Relaxed structures: R3c BiAlO3(11-20) on Fm-3m KBr(110)

3 cells of BiAlO3(11-20) on 4 of KBr(110), with [1-102] along [1-10]; the film is strained by −0.1% and −1.1% in the plane and +0.3% along its normal. The learned potential PET-MAD placed the film on the substrate, for up to three pairs of terminations. DFT then relaxed up to 6 Å on each side of the interface, with the rest of the substrate held and the rest of the film rigid, and the same atoms of each slab alone.

The interface (42 Al, 42 Bi, 32 Br, 32 K and 126 O atoms), relaxed in r2SCAN+rVV10:
274
Lattice="9.2563 0 0 0 13.0904 0 0 0 50.4" pbc="T T F"
Br 2.326 6.542 6.928
Br 6.954 6.542 6.928
Br 2.326 13.087 6.928
Br 6.954 13.087 6.928
K 2.308 3.267 6.992
K 6.936 3.267 6.992
K 2.308 9.812 6.992
K 6.936 9.812 6.992
K 0.005 0 9.163
K 4.634 0 9.163
Br 4.626 3.275 9.199
Br 9.254 3.275 9.199
K 0.005 6.546 9.163
K 4.634 6.546 9.163
Br 4.626 9.82 9.199
Br 9.254 9.82 9.199
Br 2.314 0 11.525
Br 6.942 0 11.525
K 2.314 3.273 11.525
K 6.942 3.273 11.525
Br 2.314 6.545 11.525
Br 6.942 6.545 11.525
K 2.314 9.818 11.525
K 6.942 9.818 11.525
K 0 0 13.839
K 4.628 0 13.839
Br 0 3.273 13.839
Br 4.628 3.273 13.839
K 0 6.545 13.839
K 4.628 6.545 13.839
Br 0 9.818 13.839
Br 4.628 9.818 13.839
Br 2.314 0 16.154
Br 6.942 0 16.154
K 2.314 3.273 16.154
K 6.942 3.273 16.154
Br 2.314 6.545 16.154
Br 6.942 6.545 16.154
K 2.314 9.818 16.154
K 6.942 9.818 16.154
K 0 0 18.468
K 4.628 0 18.468
Br 0 3.273 18.468
Br 4.628 3.273 18.468
K 0 6.545 18.468
K 4.628 6.545 18.468
Br 0 9.818 18.468
Br 4.628 9.818 18.468
Br 6.984 12.988 20.535
K 6.917 3.233 20.641
Br 6.952 6.446 20.556
K 6.856 9.791 20.63
Br 2.329 0.043 20.933
Br 2.456 6.564 20.913
K 2.315 3.271 21.143
K 2.332 9.857 21.125
K 5.071 0.739 22.806
K 9.201 5.907 22.755
Br 8.602 8.923 23.113
K 8.87 12.167 23.126
Br 8.616 2.229 23.154
K 5.444 7.322 23.205
Br 4.833 10.59 23.302
Br 5.149 3.91 23.446
O 1.309 10.713 24.741
O 0.669 4.417 24.762
O 7.268 6.07 24.783
O 3.555 8.066 24.917
O 6.65 12.698 24.886
O 3.645 1.328 25.108
Bi 7.937 4.211 25.463
Bi 1.654 8.765 25.482
O 6.189 8.329 25.687
O 9.254 12.867 25.657
O 3.067 3.927 25.894
Bi 4.712 12.669 25.863
Bi 1.327 1.562 26.012
Bi 7.364 10.148 26.035
Al 7.558 0.437 26.212
Al 4.378 2.613 26.225
Bi 4.349 5.715 26.157
Al 4.512 8.983 26.196
Al 1.217 11.627 26.223
Al 1.427 4.828 26.296
Al 7.534 7.052 26.262
O 5.908 1.464 26.455
O 3.039 10.065 26.543
O 9.053 5.872 26.63
O 5.244 4.006 27.222
O 8.272 8.468 27.196
O 2.119 12.885 27.171
O 8.549 1.536 27.344
O 2.449 5.914 27.343
O 5.569 10.222 27.285
O 0.925 3.571 27.482
O 4.133 7.845 27.524
O 7.139 12.297 27.479
O 6.654 6.224 27.605
O 0.554 10.632 27.55
O 3.668 1.89 27.743
O 4.622 12.627 28.446
O 1.545 8.299 28.495
O 7.7 3.922 28.582
Al 9.065 2.656 28.737
Al 6.035 4.799 28.739
Al 9.127 9.205 28.722
Al 2.931 0.482 28.767
Bi 5.808 1.462 28.838
Al 2.931 7.048 28.759
Bi 2.753 10.128 28.838
Al 6.034 11.387 28.751
Bi 2.716 3.604 28.898
Bi 8.914 5.763 28.905
Bi 5.845 7.907 28.909
Bi 8.874 12.344 28.909
O 1.492 1.677 29.106
O 4.575 5.986 29.133
O 7.689 10.409 29.092
O 0.658 3.962 30.04
O 3.733 8.338 30.025
O 6.822 12.697 30.023
O 5.459 3.598 30.06
O 8.556 8.007 30.06
O 2.385 12.361 30.057
O 3.921 1.414 30.238
O 6.968 5.838 30.211
O 0.825 10.199 30.18
O 5.29 10.515 30.237
O 8.372 1.783 30.264
O 2.192 6.165 30.257
O 3.044 3.867 31.265
O 6.129 8.23 31.265
O 9.215 12.594 31.265
Al 7.557 0.503 31.489
Bi 1.124 1.509 31.488
Al 4.471 2.684 31.49
Bi 7.295 3.689 31.492
Al 1.386 4.866 31.489
Bi 4.209 5.872 31.488
Al 7.557 7.048 31.49
Bi 1.124 8.052 31.492
Al 4.471 9.23 31.489
Bi 7.295 10.236 31.488
Al 1.386 11.411 31.49
Bi 4.21 12.416 31.492
O 6.129 1.686 31.716
O 9.215 6.05 31.716
O 3.044 10.413 31.716
O 5.318 3.983 32.676
O 8.403 8.347 32.676
O 2.232 12.71 32.676
O 0.82 3.618 32.762
O 3.906 7.981 32.762
O 6.991 12.345 32.762
O 8.533 1.436 32.901
O 2.362 5.799 32.901
O 5.448 10.163 32.901
O 3.776 1.8 32.986
O 6.861 6.163 32.986
O 0.691 10.527 32.986
O 7.672 3.867 33.949
O 1.501 8.23 33.949
O 4.586 12.594 33.949
Al 2.929 0.503 34.173
Bi 5.752 1.509 34.173
Al 9.1 2.684 34.174
Bi 2.667 3.689 34.176
Al 6.014 4.866 34.173
Bi 8.837 5.872 34.173
Al 2.929 7.048 34.174
Bi 5.753 8.052 34.176
Al 9.1 9.23 34.173
Bi 2.667 10.236 34.173
Al 6.014 11.411 34.174
Bi 8.838 12.416 34.176
O 1.501 1.686 34.4
O 4.587 6.05 34.4
O 7.672 10.413 34.4
O 5.448 3.618 35.446
O 0.69 3.983 35.36
O 8.534 7.981 35.446
O 3.775 8.347 35.36
O 2.363 12.345 35.446
O 6.86 12.71 35.36
O 3.905 1.436 35.586
O 6.99 5.799 35.586
O 0.82 10.163 35.586
O 8.404 1.8 35.67
O 2.233 6.163 35.67
O 5.319 10.527 35.67
O 3.044 3.867 36.633
O 6.129 8.23 36.633
O 9.215 12.594 36.633
Al 7.557 0.503 36.857
Bi 1.124 1.509 36.857
Al 4.471 2.684 36.858
Bi 7.295 3.689 36.86
Al 1.386 4.866 36.857
Bi 4.209 5.872 36.857
Al 7.557 7.048 36.858
Bi 1.124 8.052 36.86
Al 4.471 9.23 36.857
Bi 7.295 10.236 36.857
Al 1.386 11.411 36.858
Bi 4.21 12.416 36.86
O 6.129 1.686 37.084
O 9.215 6.05 37.084
O 3.044 10.413 37.084
O 5.318 3.983 38.045
O 8.403 8.347 38.045
O 2.232 12.71 38.045
O 0.825 3.655 38.156
O 3.91 8.018 38.156
O 6.996 12.382 38.156
O 8.565 1.44 38.287
O 3.752 1.801 38.329
O 2.394 5.804 38.287
O 6.837 6.164 38.329
O 5.479 10.167 38.287
O 0.666 10.528 38.329
O 7.669 3.819 39.217
O 1.498 8.183 39.217
O 4.584 12.546 39.217
Bi 5.838 1.388 39.399
Bi 8.923 5.752 39.399
Bi 2.752 10.115 39.399
Bi 2.707 3.626 39.53
Bi 5.793 7.989 39.53
Bi 8.878 12.353 39.53
Al 2.932 0.48 39.574
Al 9.092 2.624 39.638
Al 6.017 4.843 39.574
Al 2.921 6.988 39.638
Al 9.103 9.207 39.574
Al 6.006 11.351 39.638
O 1.544 1.734 39.86
O 4.629 6.097 39.86
O 7.714 10.461 39.86
O 0.555 4.05 40.722
O 3.641 8.413 40.722
O 6.726 12.777 40.722
O 4.119 1.305 40.817
O 7.205 5.668 40.817
O 1.034 10.032 40.817
O 5.506 3.711 41.014
O 8.591 8.075 41.014
O 2.42 12.438 41.014
O 8.287 1.854 41.157
O 2.116 6.218 41.157
O 5.201 10.581 41.157
O 2.953 3.517 41.876
O 6.038 7.88 41.876
O 9.123 12.244 41.876
Al 7.349 0.638 42.137
Al 4.481 2.496 42.108
Al 1.178 5.002 42.137
Al 7.566 6.859 42.108
Al 4.263 9.365 42.137
Al 1.395 11.223 42.108
Bi 7.338 3.791 42.304
Bi 1.167 8.155 42.304
Bi 4.253 12.518 42.304
O 6.13 1.92 42.685
Bi 1.56 2.045 42.7
O 9.215 6.284 42.685
Bi 4.646 6.408 42.7
O 3.044 10.647 42.685
Bi 7.731 10.772 42.7
O 3.528 1.478 43.348
O 6.614 5.841 43.348
O 0.443 10.205 43.348
O 0.916 3.873 43.472
O 4.001 8.237 43.472
O 7.087 12.6 43.472

The strained slab of R3c BiAlO3(11-20) alone (42 Al, 42 Bi and 126 O atoms), relaxed in r2SCAN+rVV10:
210
Lattice="9.2563 0 0 0 13.0904 0 0 0 32" pbc="T T F"
O 7.199 6.094 6.695
O 1.008 10.46 6.691
O 0.492 3.716 6.766
O 3.517 7.991 6.837
O 3.645 1.476 6.909
O 6.513 12.324 6.901
O 3.106 4.015 7.498
Bi 7.8 4.264 7.467
O 6.134 8.478 7.459
Bi 1.581 8.614 7.477
O 9.119 12.806 7.485
Bi 4.514 12.777 7.646
Bi 1.181 1.601 7.756
Bi 4.293 5.875 7.885
Bi 7.317 10.372 7.859
Al 7.335 7.218 8.04
Al 1.096 11.58 8.034
Al 7.482 0.353 8.07
Al 4.321 2.672 8.079
Al 1.446 4.64 8.054
Al 4.486 8.991 8.063
O 5.898 1.387 8.207
O 9.187 5.655 8.362
O 2.995 10.027 8.35
O 5.196 4.008 9.035
O 2.068 12.803 8.991
O 8.265 8.385 9.055
O 8.518 1.526 9.153
O 2.469 5.829 9.162
O 5.529 10.23 9.165
O 1.067 3.403 9.312
O 6.695 6.223 9.421
O 4.149 7.8 9.36
O 0.534 10.61 9.45
O 7.154 12.255 9.382
O 3.647 1.875 9.561
O 4.596 12.624 10.229
O 7.725 3.924 10.299
O 1.548 8.265 10.285
Al 6.018 4.787 10.534
Al 9.085 9.165 10.539
Al 2.884 0.444 10.556
Al 9.082 2.626 10.565
Al 2.939 7.003 10.593
Al 6.003 11.369 10.603
Bi 5.782 1.436 10.686
Bi 8.902 5.791 10.66
Bi 2.721 10.133 10.665
Bi 2.741 3.584 10.763
Bi 5.851 7.903 10.778
Bi 8.894 12.309 10.766
O 1.48 1.625 10.998
O 4.59 5.973 10.983
O 7.669 10.382 10.969
O 0.65 3.976 11.832
O 5.482 3.578 11.881
O 8.558 7.983 11.904
O 3.735 8.321 11.853
O 2.387 12.33 11.889
O 6.779 12.697 11.873
O 6.992 5.813 12.025
O 0.828 10.164 12.03
O 3.934 1.402 12.062
O 8.354 1.784 12.095
O 2.198 6.144 12.094
O 5.271 10.506 12.09
O 3.039 3.848 13.105
O 6.124 8.211 13.105
O 9.21 12.575 13.105
Al 7.552 0.483 13.329
Bi 1.119 1.489 13.329
Al 4.467 2.665 13.33
Bi 7.29 3.669 13.332
Al 1.381 4.847 13.329
Bi 4.205 5.853 13.329
Al 7.552 7.028 13.33
Bi 1.12 8.033 13.332
Al 4.467 9.21 13.329
Bi 7.29 10.216 13.329
Al 1.381 11.392 13.33
Bi 4.205 12.396 13.332
O 6.125 1.667 13.556
O 9.21 6.03 13.556
O 3.039 10.394 13.556
O 5.313 3.964 14.517
O 8.399 8.327 14.517
O 2.228 12.691 14.517
O 0.815 3.598 14.603
O 3.901 7.962 14.603
O 6.986 12.325 14.603
O 8.528 1.416 14.742
O 2.357 5.78 14.742
O 5.443 10.143 14.742
O 3.771 1.781 14.826
O 6.857 6.144 14.826
O 0.686 10.508 14.826
O 7.667 3.848 15.789
O 1.496 8.211 15.789
O 4.582 12.575 15.789
Al 2.924 0.483 16.014
Bi 5.747 1.489 16.013
Al 9.095 2.665 16.014
Bi 2.662 3.669 16.016
Al 6.009 4.847 16.014
Bi 8.833 5.853 16.013
Al 2.924 7.028 16.014
Bi 5.748 8.033 16.016
Al 9.095 9.21 16.014
Bi 2.662 10.216 16.013
Al 6.009 11.392 16.014
Bi 8.833 12.396 16.016
O 1.497 1.667 16.24
O 4.582 6.03 16.24
O 7.668 10.394 16.24
O 0.685 3.964 17.201
O 3.77 8.327 17.201
O 6.856 12.691 17.201
O 5.444 3.598 17.287
O 8.529 7.962 17.287
O 2.358 12.325 17.287
O 3.9 1.416 17.426
O 6.986 5.78 17.426
O 0.815 10.143 17.426
O 8.399 1.781 17.511
O 2.228 6.144 17.511
O 5.314 10.508 17.511
O 3.039 3.848 18.473
O 6.124 8.211 18.473
O 9.21 12.575 18.473
Al 7.552 0.483 18.698
Bi 1.119 1.489 18.697
Al 4.467 2.665 18.698
Bi 7.29 3.669 18.701
Al 1.381 4.847 18.698
Bi 4.205 5.853 18.697
Al 7.552 7.028 18.698
Bi 1.12 8.033 18.701
Al 4.467 9.21 18.698
Bi 7.29 10.216 18.697
Al 1.381 11.392 18.698
Bi 4.205 12.396 18.701
O 6.125 1.667 18.924
O 9.21 6.03 18.924
O 3.039 10.394 18.924
O 5.313 3.964 19.885
O 8.399 8.327 19.885
O 2.228 12.691 19.885
O 0.82 3.635 19.996
O 3.905 7.999 19.996
O 6.991 12.362 19.996
O 8.56 1.421 20.128
O 2.389 5.785 20.128
O 5.474 10.148 20.128
O 3.747 1.782 20.169
O 6.832 6.145 20.169
O 0.662 10.508 20.169
O 7.665 3.8 21.058
O 1.494 8.163 21.058
O 4.579 12.527 21.058
Bi 5.833 1.369 21.239
Bi 8.918 5.732 21.239
Bi 2.747 10.096 21.239
Al 2.927 0.461 21.414
Bi 2.702 3.607 21.37
Al 6.012 4.824 21.414
Bi 5.788 7.97 21.37
Al 9.098 9.188 21.414
Bi 8.873 12.334 21.37
Al 9.087 2.605 21.478
Al 2.916 6.968 21.478
Al 6.002 11.332 21.478
O 1.539 1.714 21.7
O 4.624 6.078 21.7
O 7.71 10.441 21.7
O 0.55 4.03 22.563
O 3.636 8.394 22.563
O 6.721 12.757 22.563
O 4.114 1.285 22.657
O 7.2 5.649 22.657
O 1.029 10.012 22.657
O 5.501 3.692 22.854
O 8.586 8.056 22.854
O 2.416 12.419 22.854
O 8.282 1.835 22.997
O 2.111 6.198 22.997
O 5.197 10.562 22.997
O 2.948 3.497 23.717
O 6.033 7.861 23.717
O 9.119 12.224 23.717
Al 4.476 2.476 23.949
Al 7.561 6.84 23.949
Al 1.39 11.203 23.949
Al 7.344 0.619 23.978
Al 1.173 4.982 23.978
Al 4.258 9.346 23.978
Bi 7.334 3.772 24.144
Bi 1.163 8.136 24.144
Bi 4.248 12.499 24.144
O 6.125 1.901 24.525
Bi 1.555 2.026 24.54
O 9.21 6.264 24.525
Bi 4.641 6.389 24.54
O 3.04 10.628 24.525
Bi 7.726 10.753 24.54
O 3.523 1.458 25.189
O 6.609 5.822 25.189
O 0.438 10.185 25.189
O 0.911 3.854 25.312
O 3.997 8.217 25.312
O 7.082 12.581 25.312

The interface (42 Al, 42 Bi, 32 Br, 32 K and 126 O atoms), relaxed in r2SCAN+rVV10:
274
Lattice="9.2563 0 0 0 13.0904 0 0 0 50.4" pbc="T T F"
Br 2.326 6.542 6.719
Br 6.954 6.542 6.719
Br 2.326 13.087 6.719
Br 6.954 13.087 6.719
K 2.308 3.267 6.783
K 6.936 3.267 6.783
K 2.308 9.812 6.783
K 6.936 9.812 6.783
K 0.005 0 8.954
K 4.634 0 8.954
Br 4.626 3.275 8.99
Br 9.254 3.275 8.99
K 0.005 6.546 8.954
K 4.634 6.546 8.954
Br 4.626 9.82 8.99
Br 9.254 9.82 8.99
Br 2.314 0 11.316
Br 6.942 0 11.316
K 2.314 3.273 11.316
K 6.942 3.273 11.316
Br 2.314 6.545 11.316
Br 6.942 6.545 11.316
K 2.314 9.818 11.316
K 6.942 9.818 11.316
K 0 0 13.63
K 4.628 0 13.63
Br 0 3.273 13.63
Br 4.628 3.273 13.63
K 0 6.545 13.63
K 4.628 6.545 13.63
Br 0 9.818 13.63
Br 4.628 9.818 13.63
Br 2.314 0 15.944
Br 6.942 0 15.944
K 2.314 3.273 15.944
K 6.942 3.273 15.944
Br 2.314 6.545 15.944
Br 6.942 6.545 15.944
K 2.314 9.818 15.944
K 6.942 9.818 15.944
K 0 0 18.259
K 4.628 0 18.259
Br 0 3.273 18.259
Br 4.628 3.273 18.259
K 0 6.545 18.259
K 4.628 6.545 18.259
Br 0 9.818 18.259
Br 4.628 9.818 18.259
K 6.947 3.246 20.446
Br 6.931 13.038 20.441
Br 6.946 6.559 20.483
K 6.998 9.781 20.544
Br 2.359 0.003 20.592
Br 2.293 6.561 20.656
K 2.255 9.806 20.673
K 2.207 3.251 20.817
K 9.2 12.559 22.635
Br 4.824 3.942 22.701
Br 4.744 10.409 22.722
K 4.814 0.598 22.769
K 9.115 5.924 22.76
K 4.763 7.153 22.814
Br 8.832 2.651 22.922
Br 9.029 9.284 23.182
O 2.596 3.034 24.94
O 5.898 8.057 24.982
O 5.639 1.538 25.057
O 9.118 12.716 25.147
O 8.875 6.404 25.256
O 2.805 10.784 25.377
Bi 4.529 3.298 25.634
Bi 4.881 10.153 25.703
Bi 7.903 1.383 25.952
O 0.324 4.112 26.044
Bi 7.835 8.138 25.969
O 3.576 8.411 26.007
O 6.727 12.596 26.022
Bi 1.821 12.572 26.277
Al 1.698 3.098 26.449
Bi 1.635 6.113 26.355
Al 8.178 5.145 26.539
Al 5.101 7.35 26.513
Al 2.108 9.535 26.546
Al 8.264 11.711 26.521
Al 5.229 0.533 26.566
O 6.703 6.263 26.592
O 0.575 10.68 26.613
O 3.743 1.575 26.76
O 1.331 8.1 27.364
O 2.612 4.244 27.498
O 5.766 8.647 27.549
O 4.563 12.245 27.502
O 8.801 13.019 27.638
O 1.163 1.963 27.698
O 7.53 3.882 27.663
O 4.275 6.321 27.712
O 6.205 1.48 27.757
O 9.216 5.98 27.804
O 7.451 10.693 27.792
O 2.836 10.189 28.021
O 2.109 12.776 28.643
O 5.134 4.021 28.806
O 8.287 8.432 28.777
Al 6.59 2.826 28.942
Al 3.492 5.02 28.931
Al 0.414 0.727 29.005
Bi 3.319 1.67 29.024
Bi 6.33 5.888 29.037
Al 0.443 7.265 29.029
Al 6.618 9.382 28.974
Al 3.563 11.538 28.981
Bi 0.16 3.825 29.095
Bi 3.402 8.202 29.115
Bi 0.209 10.37 29.069
Bi 6.434 12.466 29.074
O 2.107 6.3 29.236
O 8.275 1.935 29.354
O 5.189 10.575 29.379
O 4.347 12.948 30.136
O 7.429 4.21 30.229
O 1.309 8.572 30.159
O 2.936 3.854 30.302
O 6.061 8.182 30.306
O 9.155 12.561 30.304
O 1.427 1.647 30.372
O 4.492 6.03 30.388
O 7.598 10.388 30.411
O 5.906 2.008 30.521
O 9.012 6.377 30.532
O 2.831 10.784 30.581
O 0.549 4.062 31.479
O 3.634 8.426 31.479
O 6.72 12.79 31.479
Al 5.062 0.698 31.703
Bi 7.885 1.704 31.703
Al 1.977 2.88 31.704
Bi 4.801 3.884 31.706
Al 8.148 5.062 31.703
Bi 1.714 6.068 31.703
Al 5.062 7.243 31.704
Bi 7.886 8.248 31.706
Al 1.977 9.425 31.703
Bi 4.8 10.431 31.703
Al 8.148 11.607 31.704
Bi 1.715 12.611 31.706
O 3.635 1.882 31.93
O 6.72 6.245 31.93
O 0.549 10.609 31.93
O 2.823 4.179 32.891
O 5.909 8.542 32.891
O 8.994 12.906 32.891
O 7.582 3.813 32.977
O 1.411 8.177 32.977
O 4.496 12.54 32.977
O 6.038 1.631 33.116
O 9.124 5.995 33.116
O 2.953 10.358 33.116
O 1.281 1.996 33.2
O 4.367 6.359 33.2
O 7.452 10.723 33.2
O 5.177 4.062 34.163
O 8.263 8.426 34.163
O 2.092 12.79 34.163
Al 0.434 0.698 34.388
Bi 3.257 1.704 34.387
Al 6.605 2.88 34.388
Bi 0.172 3.884 34.391
Al 3.519 5.062 34.388
Bi 6.343 6.068 34.387
Al 0.434 7.243 34.388
Bi 3.258 8.248 34.391
Al 6.605 9.425 34.388
Bi 0.172 10.431 34.387
Al 3.519 11.607 34.388
Bi 6.343 12.611 34.391
O 8.263 1.882 34.614
O 2.092 6.245 34.614
O 5.178 10.609 34.614
O 7.451 4.179 35.575
O 1.28 8.542 35.575
O 4.366 12.906 35.575
O 2.954 3.813 35.661
O 6.039 8.177 35.661
O 9.124 12.54 35.661
O 1.41 1.631 35.8
O 4.496 5.995 35.8
O 7.581 10.358 35.8
O 5.909 1.996 35.885
O 8.995 6.359 35.885
O 2.824 10.723 35.885
O 0.549 4.062 36.847
O 3.634 8.426 36.847
O 6.72 12.79 36.847
Al 5.062 0.698 37.072
Bi 7.885 1.704 37.071
Al 1.977 2.88 37.072
Bi 4.801 3.884 37.075
Al 8.148 5.062 37.072
Bi 1.714 6.068 37.071
Al 5.062 7.243 37.072
Bi 7.886 8.248 37.075
Al 1.977 9.425 37.072
Bi 4.8 10.431 37.071
Al 8.148 11.607 37.072
Bi 1.715 12.611 37.075
O 3.635 1.882 37.299
O 6.72 6.245 37.299
O 0.549 10.609 37.299
O 2.823 4.179 38.259
O 5.909 8.542 38.259
O 8.994 12.906 38.259
O 7.603 3.828 38.375
O 1.432 8.191 38.375
O 4.518 12.555 38.375
O 6.055 1.648 38.461
O 9.14 6.012 38.461
O 2.97 10.375 38.461
O 1.245 2.026 38.573
O 4.331 6.389 38.573
O 7.416 10.752 38.573
O 5.203 4.104 39.43
O 8.289 8.467 39.43
O 2.118 12.831 39.43
Bi 3.313 1.639 39.718
Bi 0.19 3.791 39.693
Bi 6.398 6.003 39.718
Bi 3.276 8.154 39.693
Bi 0.228 10.366 39.718
Bi 6.361 12.518 39.693
Al 0.453 0.692 39.788
Al 6.6 2.869 39.781
Al 3.539 5.055 39.788
Al 0.429 7.232 39.781
Al 6.624 9.419 39.788
Al 3.514 11.596 39.781
O 8.252 1.868 40.04
O 2.081 6.231 40.04
O 5.167 10.595 40.04
O 3.071 3.761 40.995
O 7.386 4.152 41.02
O 6.157 8.125 40.995
O 1.215 8.515 41.02
O 9.242 12.488 40.995
O 4.301 12.879 41.02
O 1.41 1.612 41.205
O 5.697 2.102 41.15
O 4.496 5.976 41.205
O 8.782 6.466 41.15
O 7.581 10.339 41.205
O 2.611 10.829 41.15
Al 2.071 2.913 42.246
O 0.546 4.071 42.16
Al 5.157 7.276 42.246
O 3.632 8.435 42.16
Al 8.242 11.64 42.246
O 6.717 12.798 42.16
Al 5.083 0.821 42.263
Al 8.168 5.184 42.263
Al 1.997 9.547 42.263
O 3.559 1.817 42.704
Bi 4.782 3.629 42.694
O 6.645 6.181 42.704
Bi 7.868 7.993 42.694
O 0.474 10.544 42.704
Bi 1.697 12.356 42.694
Bi 7.864 1.475 42.783
Bi 1.694 5.839 42.783
Bi 4.779 10.202 42.783
O 2.683 4.075 43.568
O 5.768 8.439 43.568
O 8.853 12.802 43.568
O 5.939 1.63 43.683
O 9.024 5.994 43.683
O 2.853 10.357 43.683

The strained slab of R3c BiAlO3(11-20) alone (42 Al, 42 Bi and 126 O atoms), relaxed in r2SCAN+rVV10:
210
Lattice="9.2563 0 0 0 13.0904 0 0 0 32" pbc="T T F"
O 2.672 3.182 6.64
O 5.745 1.707 6.816
O 5.934 8.241 6.774
O 9.128 12.684 6.841
O 8.886 6.462 6.965
O 2.775 10.685 6.971
Bi 4.556 3.373 7.465
Bi 7.912 1.391 7.7
O 0.325 4.119 7.679
Bi 4.874 10.153 7.667
O 6.722 12.631 7.712
Bi 7.848 8.153 7.785
O 3.57 8.377 7.774
Bi 1.818 12.49 7.773
Bi 1.599 6.119 7.919
Al 1.714 3.121 8.117
Al 5.246 0.587 8.216
Al 8.19 5.157 8.21
Al 5.091 7.357 8.185
Al 2.106 9.506 8.226
Al 8.256 11.723 8.202
O 6.712 6.311 8.285
O 0.58 10.669 8.291
O 3.769 1.645 8.445
O 1.33 8.095 9.068
O 2.61 4.251 9.194
O 4.584 12.317 9.208
O 7.536 3.888 9.325
O 5.699 8.663 9.304
O 1.142 1.98 9.354
O 4.307 6.32 9.424
O 7.423 10.686 9.447
O 8.739 13.018 9.354
O 6.23 1.489 9.458
O 9.239 5.96 9.481
O 2.939 10.225 9.621
O 2.105 12.793 10.312
O 8.264 8.414 10.398
O 5.14 4.019 10.47
Al 6.608 2.841 10.641
Al 3.486 5.021 10.614
Al 0.429 0.72 10.666
Bi 3.307 1.65 10.712
Bi 6.331 5.893 10.733
Al 0.452 7.256 10.694
Al 6.614 9.408 10.692
Al 3.56 11.573 10.665
Bi 6.441 12.51 10.736
Bi 0.183 3.826 10.77
Bi 3.408 8.177 10.783
Bi 0.22 10.383 10.762
O 8.288 1.941 11.042
O 2.116 6.307 10.956
O 5.199 10.606 11.072
O 1.279 8.592 11.834
O 4.339 12.96 11.83
O 7.428 4.209 11.909
O 2.944 3.858 11.99
O 6.065 8.192 12
O 9.167 12.548 11.982
O 1.427 1.651 12.052
O 4.502 6.035 12.072
O 7.624 10.374 12.081
O 5.912 2.011 12.206
O 9.008 6.386 12.21
O 2.821 10.781 12.241
O 0.551 4.064 13.163
O 3.637 8.428 13.163
O 6.722 12.791 13.163
Al 5.064 0.7 13.387
Bi 7.888 1.706 13.387
Al 1.979 2.881 13.388
Bi 4.803 3.886 13.39
Al 8.15 5.064 13.387
Bi 1.717 6.069 13.387
Al 5.064 7.245 13.388
Bi 7.888 8.249 13.39
Al 1.979 9.427 13.387
Bi 4.802 10.433 13.387
Al 8.15 11.608 13.388
Bi 1.717 12.613 13.39
O 3.637 1.883 13.614
O 6.722 6.247 13.614
O 0.552 10.61 13.614
O 2.825 4.18 14.575
O 5.911 8.544 14.575
O 8.996 12.907 14.575
O 7.584 3.815 14.661
O 1.413 8.178 14.661
O 4.498 12.542 14.661
O 6.041 1.633 14.8
O 9.126 5.996 14.8
O 2.955 10.36 14.8
O 1.284 1.997 14.884
O 4.369 6.361 14.884
O 7.454 10.724 14.884
O 5.179 4.064 15.847
O 8.265 8.428 15.847
O 2.094 12.791 15.847
Al 0.436 0.7 16.072
Bi 3.259 1.706 16.071
Al 6.607 2.881 16.072
Bi 0.175 3.886 16.075
Al 3.522 5.064 16.072
Bi 6.345 6.069 16.071
Al 0.436 7.245 16.072
Bi 3.26 8.249 16.075
Al 6.607 9.427 16.072
Bi 0.174 10.433 16.071
Al 3.522 11.608 16.072
Bi 6.345 12.613 16.075
O 8.265 1.883 16.299
O 2.094 6.247 16.299
O 5.18 10.61 16.299
O 2.956 3.815 17.345
O 7.453 4.18 17.259
O 6.041 8.178 17.345
O 1.283 8.544 17.259
O 9.127 12.542 17.345
O 4.368 12.907 17.259
O 1.412 1.633 17.484
O 4.498 5.996 17.484
O 7.583 10.36 17.484
O 5.912 1.997 17.569
O 8.997 6.361 17.569
O 2.826 10.724 17.569
O 0.551 4.064 18.532
O 3.637 8.428 18.532
O 6.722 12.791 18.532
Al 5.064 0.7 18.756
Bi 7.888 1.706 18.755
Al 1.979 2.881 18.756
Bi 4.803 3.886 18.759
Al 8.15 5.064 18.756
Bi 1.717 6.069 18.755
Al 5.064 7.245 18.756
Bi 7.888 8.249 18.759
Al 1.979 9.427 18.756
Bi 4.802 10.433 18.755
Al 8.15 11.608 18.756
Bi 1.717 12.613 18.759
O 3.637 1.883 18.983
O 6.722 6.247 18.983
O 0.552 10.61 18.983
O 2.825 4.18 19.943
O 5.911 8.544 19.943
O 8.996 12.907 19.943
O 6.057 1.65 20.145
O 7.606 3.83 20.059
O 9.143 6.013 20.145
O 1.435 8.193 20.059
O 2.972 10.377 20.145
O 4.52 12.557 20.059
O 1.248 2.027 20.257
O 4.333 6.391 20.257
O 7.419 10.754 20.257
O 5.205 4.106 21.114
O 8.291 8.469 21.114
O 2.12 12.833 21.114
Bi 3.315 1.641 21.402
Bi 0.192 3.792 21.377
Bi 6.401 6.004 21.402
Bi 3.278 8.156 21.377
Bi 0.23 10.368 21.402
Bi 6.363 12.519 21.377
Al 0.456 0.693 21.472
Al 6.602 2.87 21.465
Al 3.541 5.057 21.472
Al 0.431 7.234 21.465
Al 6.627 9.42 21.472
Al 3.516 11.597 21.465
O 8.254 1.87 21.724
O 2.083 6.233 21.724
O 5.169 10.597 21.724
O 3.073 3.763 22.679
O 7.388 4.154 22.704
O 6.159 8.127 22.679
O 1.218 8.517 22.704
O 9.244 12.49 22.679
O 4.303 12.881 22.704
O 5.699 2.104 22.834
O 8.784 6.467 22.834
O 2.614 10.831 22.834
O 1.413 1.614 22.889
O 4.498 5.977 22.889
O 7.584 10.341 22.889
O 0.549 4.073 23.844
O 3.634 8.436 23.844
O 6.72 12.8 23.844
Al 5.085 0.822 23.947
Al 2.073 2.914 23.93
Al 8.171 5.186 23.947
Al 5.159 7.278 23.93
Al 2 9.549 23.947
Al 8.244 11.641 23.93
O 3.561 1.819 24.388
Bi 4.784 3.631 24.378
O 6.647 6.183 24.388
Bi 7.87 7.994 24.378
O 0.476 10.546 24.388
Bi 1.699 12.358 24.378
Bi 7.867 1.477 24.467
Bi 1.696 5.84 24.467
Bi 4.781 10.204 24.467
O 2.685 4.077 25.252
O 5.77 8.44 25.252
O 8.856 12.804 25.252
O 5.941 1.632 25.367
O 9.027 5.995 25.367
O 2.856 10.359 25.367
